Relaxed structures: GaP/GaAs0.875P0.125 on GaP(001)

Each layer is strained to the substrate's lattice, and an alloy is one quasirandom cell.

A superlattice of the two layers (As21Ga48P27), relaxed in r2SCAN:
96
Lattice="7.6863 0 0 0 7.6863 0 0 0 33.672" pbc="T T T"
Ga 3.856 0.001 0.693
Ga 7.675 0.006 0.684
Ga -0.001 3.837 0.7
Ga 3.844 3.843 0.71
P 1.92 0.002 2.038
P 5.767 0.002 2.06
P 1.919 3.841 2.059
P 5.767 3.841 2.063
Ga 1.921 1.917 3.414
Ga 5.766 1.921 3.422
Ga 1.92 5.769 3.41
Ga 5.767 5.765 3.419
P 0.002 1.92 4.778
P 3.841 1.92 4.776
P 0.002 5.766 4.777
P 3.841 5.766 4.773
Ga 0.001 0 6.138
Ga 0.001 3.843 6.136
Ga 3.842 3.844 6.134
Ga 3.843 7.685 6.136
P 1.922 0 7.495
P 5.764 0 7.495
P 1.922 3.843 7.495
P 5.764 3.843 7.495
Ga 1.922 1.921 8.853
Ga 5.764 1.92 8.855
Ga 1.922 5.765 8.853
Ga 5.764 5.766 8.855
P 0.001 1.92 10.212
P 3.842 1.92 10.214
P 0.001 5.766 10.214
P 3.842 5.766 10.214
Ga 0.004 0 11.576
Ga 3.839 -0.001 11.577
Ga 0 3.842 11.568
Ga 3.843 3.843 11.569
P 1.921 0 12.948
P 5.765 0 12.929
P 1.921 3.843 12.927
P 5.765 3.843 12.924
Ga 1.922 1.933 14.3
Ga 5.764 1.923 14.285
Ga 1.919 5.753 14.298
Ga 5.768 5.763 14.283
P 3.851 1.932 15.653
P 7.678 1.932 15.651
P 3.851 5.754 15.652
P 7.678 5.754 15.654
Ga 7.683 0.002 16.989
Ga 3.884 3.844 17.032
Ga 7.644 3.842 17.032
Ga 3.846 7.685 16.988
As 1.921 0.002 18.444
As 5.766 0.003 18.447
As 1.92 3.841 18.448
P 5.766 3.842 18.445
Ga 1.917 1.922 19.903
Ga 5.769 1.966 19.862
Ga 5.765 5.722 19.853
Ga 1.92 5.765 19.895
As 3.853 1.928 21.334
As 3.853 5.759 21.33
As 7.676 5.759 21.333
As 7.676 1.928 21.354
Ga 3.843 3.844 22.793
Ga 0 3.856 22.809
Ga 3.85 7.685 22.785
Ga 7.678 7.675 22.801
As 1.93 3.854 24.255
As 5.756 3.854 24.256
As 1.929 7.675 24.256
As 5.756 7.675 24.258
Ga 1.923 1.928 25.699
Ga 5.763 1.922 25.69
Ga 1.967 5.757 25.741
Ga 5.721 5.764 25.733
As 3.849 1.93 27.149
As 7.68 1.932 27.15
P 3.85 5.755 27.149
As 7.681 5.755 27.149
Ga 3.845 7.641 28.541
Ga 7.643 3.846 28.626
Ga 3.884 3.886 28.582
Ga 0 7.685 28.585
As 1.932 3.852 30.019
P 5.753 3.853 30.015
As 1.934 7.677 30.019
As 5.754 7.678 30.018
Ga 5.752 1.967 31.419
Ga 5.764 5.721 31.437
Ga 1.935 1.923 31.464
Ga 1.922 5.763 31.483
As 3.856 1.93 32.913
As 7.675 1.93 32.889
As 3.855 5.757 32.916
As 7.674 5.756 32.913
